Relaxed surfaces of TaPdNi2 (Pmmn)

Miller indices refer to the conventional cell with roughly a = 3.7 Å, b = 7.6 Å, c = 11.1 Å. A slab's termination, or an adsorbate's site, needn't be the most stable one. Unless it was free, the lattice is the bulk crystal's, which may come from another functional.

A (001) slab (12 Ni, 6 Pd and 6 Ta atoms), relaxed in RPBE:
24
Lattice="3.7891 0 0 0 7.8075 0 0 0 24.0466" pbc="T T F"
Pd 0.947 5.856 7.397
Pd 2.842 0.15 7.454
Pd 2.842 3.753 7.454
Ta 0.947 1.952 7.767
Ta 2.842 5.856 9.31
Ni 0.947 0.02 9.417
Ni 2.842 1.952 9.41
Ni 0.947 3.884 9.417
Ni 2.842 3.918 11.146
Ni 0.947 5.856 11.109
Ni 2.842 7.793 11.146
Ta 0.947 1.952 11.184
Ni 0.947 0.015 12.901
Ni 2.842 1.952 12.937
Ni 0.947 3.889 12.901
Ta 2.842 5.856 12.862
Ni 2.842 3.924 14.63
Ni 0.947 5.856 14.636
Ni 2.842 7.787 14.63
Ta 0.947 1.952 14.737
Ta 2.842 5.856 16.279
Pd 2.842 1.952 16.649
Pd 0.947 4.054 16.592
Pd 0.947 7.657 16.592

A (001) slab with C added as an adsorbate (1 C, 24 Ni, 12 Pd and 12 Ta atoms), relaxed in RPBE with the first 24 atoms held:
49
Lattice="7.5782 0 0 0 7.8075 0 0 0 24.0466" pbc="T T F"
Pd 0.947 5.856 6.147
Pd 4.736 5.856 6.147
Pd 2.842 0.15 6.204
Pd 6.631 0.15 6.204
Pd 2.842 3.753 6.204
Pd 6.631 3.753 6.204
Ta 0.947 1.952 6.517
Ta 4.736 1.952 6.517
Ta 2.842 5.856 8.06
Ta 6.631 5.856 8.06
Ni 0.947 0.02 8.167
Ni 4.736 0.02 8.167
Ni 2.842 1.952 8.16
Ni 6.631 1.952 8.16
Ni 0.947 3.884 8.167
Ni 4.736 3.884 8.167
Ta 0.947 1.952 9.934
Ta 4.736 1.952 9.934
Ni 2.842 3.918 9.896
Ni 6.631 3.918 9.896
Ni 0.947 5.856 9.859
Ni 4.736 5.856 9.859
Ni 2.842 7.793 9.896
Ni 6.631 7.793 9.896
Ni 0.947 0.001 11.64
Ni 4.736 0.008 11.642
Ni 0.947 3.902 11.64
Ni 4.736 3.896 11.642
Ta 2.837 5.856 11.647
Ta 6.635 5.856 11.647
Ni 2.845 1.952 11.68
Ni 6.628 1.952 11.68
Ta 0.947 1.952 13.446
Ni 2.858 3.92 13.383
Ni 6.615 3.92 13.383
Ni 0.947 5.856 13.42
Ni 4.736 5.856 13.357
Ni 2.858 7.791 13.383
Ni 6.615 7.791 13.383
Ta 4.736 1.952 13.471
Ta 2.829 5.856 15.178
Ta 6.643 5.856 15.178
Pd 0.947 0.072 15.295
Pd 0.947 3.831 15.295
Pd 2.954 1.952 15.384
Pd 6.519 1.952 15.384
Pd 4.736 4.069 15.375
Pd 4.736 7.642 15.375
C 0.947 5.856 16.004

A (001) slab with C added as an adsorbate (1 C, 24 Ni, 12 Pd and 12 Ta atoms), relaxed in RPBE with the first 24 atoms held:
49
Lattice="7.5782 0 0 0 7.8075 0 0 0 24.0466" pbc="T T F"
Pd 0.947 5.856 6.147
Pd 4.736 5.856 6.147
Pd 2.842 0.15 6.204
Pd 6.631 0.15 6.204
Pd 2.842 3.753 6.204
Pd 6.631 3.753 6.204
Ta 0.947 1.952 6.517
Ta 4.736 1.952 6.517
Ta 2.842 5.856 8.06
Ta 6.631 5.856 8.06
Ni 0.947 0.02 8.167
Ni 4.736 0.02 8.167
Ni 2.842 1.952 8.16
Ni 6.631 1.952 8.16
Ni 0.947 3.884 8.167
Ni 4.736 3.884 8.167
Ta 0.947 1.952 9.934
Ta 4.736 1.952 9.934
Ni 2.842 3.918 9.896
Ni 6.631 3.918 9.896
Ni 0.947 5.856 9.859
Ni 4.736 5.856 9.859
Ni 2.842 7.793 9.896
Ni 6.631 7.793 9.896
Ni 0.946 0.004 11.642
Ni 4.738 0.004 11.642
Ta 2.842 5.851 11.618
Ta 6.631 5.857 11.639
Ni 2.842 1.948 11.668
Ni 6.631 1.977 11.691
Ni 0.94 3.89 11.655
Ni 4.744 3.89 11.655
Ni 6.631 0.063 13.364
Ni 2.842 3.919 13.364
Ni 6.631 3.913 13.428
Ni 0.946 5.866 13.397
Ni 4.738 5.866 13.397
Ni 2.842 7.777 13.363
Ta 0.982 1.927 13.46
Ta 4.701 1.927 13.46
Ta 2.842 5.874 15.069
Ta 6.631 5.955 15.116
Pd 2.842 1.912 15.397
Pd 6.631 1.972 15.45
Pd 1.088 3.972 15.351
Pd 4.596 3.972 15.351
Pd 0.97 7.698 15.354
Pd 4.714 7.698 15.354
C 6.631 4.004 15.779

A (001) slab with O added as an adsorbate (24 Ni, 1 O, 12 Pd and 12 Ta atoms), relaxed in RPBE with the first 24 atoms held:
49
Lattice="7.5782 0 0 0 7.8075 0 0 0 24.0466" pbc="T T F"
Pd 0.947 5.856 6.147
Pd 4.736 5.856 6.147
Pd 2.842 0.15 6.204
Pd 6.631 0.15 6.204
Pd 2.842 3.753 6.204
Pd 6.631 3.753 6.204
Ta 0.947 1.952 6.517
Ta 4.736 1.952 6.517
Ta 2.842 5.856 8.06
Ta 6.631 5.856 8.06
Ni 0.947 0.02 8.167
Ni 4.736 0.02 8.167
Ni 2.842 1.952 8.16
Ni 6.631 1.952 8.16
Ni 0.947 3.884 8.167
Ni 4.736 3.884 8.167
Ta 0.947 1.952 9.934
Ta 4.736 1.952 9.934
Ni 2.842 3.918 9.896
Ni 6.631 3.918 9.896
Ni 0.947 5.856 9.859
Ni 4.736 5.856 9.859
Ni 2.842 7.793 9.896
Ni 6.631 7.793 9.896
Ni 0.946 3.906 11.631
Ta 2.878 5.855 11.646
Ta 6.592 5.856 11.647
Ni 0.946 7.805 11.63
Ni 4.736 0.016 11.669
Ni 2.848 1.952 11.693
Ni 6.623 1.952 11.692
Ni 4.736 3.888 11.669
Ni 0.946 5.858 13.327
Ta 0.946 1.952 13.394
Ni 2.86 3.946 13.422
Ni 6.608 3.945 13.421
Ni 4.734 5.855 13.38
Ni 2.86 7.765 13.422
Ni 6.609 7.767 13.421
Ta 4.734 1.952 13.499
Pd 0.944 3.702 15.25
Ta 2.582 5.855 15.227
Ta 6.883 5.856 15.224
Pd 0.945 0.201 15.251
Pd 4.733 4.283 15.421
Pd 4.733 7.428 15.421
Pd 3.098 1.952 15.458
Pd 6.368 1.952 15.458
O 0.942 5.855 16.412

A (001) slab (24 Ni, 12 Pd and 12 Ta atoms), relaxed in RPBE with the first 24 atoms held:
48
Lattice="7.5782 0 0 0 7.8075 0 0 0 24.0466" pbc="T T F"
Pd 0.947 5.856 6.147
Pd 4.736 5.856 6.147
Pd 2.842 0.15 6.204
Pd 6.631 0.15 6.204
Pd 2.842 3.753 6.204
Pd 6.631 3.753 6.204
Ta 0.947 1.952 6.517
Ta 4.736 1.952 6.517
Ta 2.842 5.856 8.06
Ta 6.631 5.856 8.06
Ni 0.947 0.02 8.167
Ni 4.736 0.02 8.167
Ni 2.842 1.952 8.16
Ni 6.631 1.952 8.16
Ni 0.947 3.884 8.167
Ni 4.736 3.884 8.167
Ta 0.947 1.952 9.934
Ta 4.736 1.952 9.934
Ni 2.842 3.918 9.896
Ni 6.631 3.918 9.896
Ni 0.947 5.856 9.859
Ni 4.736 5.856 9.859
Ni 2.842 7.793 9.896
Ni 6.631 7.793 9.896
Ta 2.842 5.856 11.612
Ta 6.631 5.856 11.612
Ni 0.947 0.015 11.652
Ni 4.736 0.015 11.652
Ni 2.842 1.952 11.688
Ni 6.631 1.952 11.688
Ni 0.947 3.889 11.652
Ni 4.736 3.889 11.652
Ni 2.842 3.925 13.38
Ni 6.631 3.925 13.38
Ni 0.947 5.856 13.384
Ni 4.736 5.856 13.384
Ni 2.842 7.786 13.38
Ni 6.631 7.786 13.38
Ta 0.947 1.952 13.485
Ta 4.736 1.952 13.486
Ta 2.842 5.856 15.031
Ta 6.631 5.856 15.031
Pd 0.947 4.057 15.347
Pd 4.736 4.052 15.341
Pd 0.947 7.654 15.347
Pd 4.736 7.659 15.341
Pd 2.84 1.952 15.396
Pd 6.633 1.952 15.396
